Tetragonal CuTl2PS2 from first principles

This crystal was built from CuIn2PS2 (I-4m2; itself a constructed crystal) by replacing In by Tl.

How was it computed?
Our DFT code relaxed the cell in r2SCAN, with our DFT code's soft PAW datasets, plane waves to 500 eV, Gaussian smearing of 0.02 eV. A copy was also relaxed with PBEsol (our DFT code) and the machine-learned potential PET-OMat-S.

Computing times, on virtual CPUs of a shared Intel Xeon server
Method | k-points | One run
r2SCAN (our DFT code) | 7×7×7 | 92 s on 1 CPU
PBEsol (our DFT code) | 7×7×7 | 73 s on 1 CPU
LAK (VASP) | 7×7×7 | not given
TASK (VASP) | 7×7×7 | not given
HSE06 (VASP) | 4×4×4 | not given
PET-OMat-S | n/a | under 1 s on 1 CPU
One run is the wall time to compute the 6-atom cell from scratch, at fixed geometry with those k-points, plus any analysis of its bands, orbitals and charges, which differs between methods. Semilocal runs correct the energies, forces and stresses of HSE06 (VASP) for a coarse k-mesh, and a single run's time leaves them out.

The formation energy's elemental references include orthorhombic P and the S8 molecule. For the thermal conductivity, force constants were fitted to randomly displaced supercells, with k-meshes of their own, for the phonons' Boltzmann equation with three-phonon, four-phonon and isotope scattering. The crystal is perfect, ordered and at its 0 K volume, and conduction and scattering by electrons are left out. With r2SCAN or PBEsol, half of about 90 measured crystals came within a fifth and nine in ten within a factor of 2, not counting the softest and most anharmonic, for which no value is given. Where a gap was too narrow for Born charges, long-range dipole forces are left out, which in tests changed a value by up to about 10%. A learned potential lacks long-range dipole forces, and is typically 10 to 25% from DFT.

Where are the atoms?
Tetragonal, I-4m2 (No. 119), with a = 4.124 Å, c = 16.976 Å
P 2c (0, 1/2, 1/4)
S 4f (1/2, 0, 0.0644)
Cu 2a (0, 0, 0)
Tl 4e (0, 0, 0.3420)

What does the calculation predict?
Method | Formation energy (eV/atom) | Volume per atom (Å³) | Mean lattice thermal conductivity at 300 K (W/(m K)) | Bulk modulus (GPa)
r2SCAN | −0.156 | 24.06 | 4.67 | n/a
PBEsol | −0.081 | 23.52 | 5.02 | 62
PET-OMat-S | −0.071 | 24.71 | 4.52 | 53

It has no band gap in r2SCAN. It has none in HSE06 either.

What is known of its stability?
At 0 K, r2SCAN finds no imaginary vibration at the zone centre.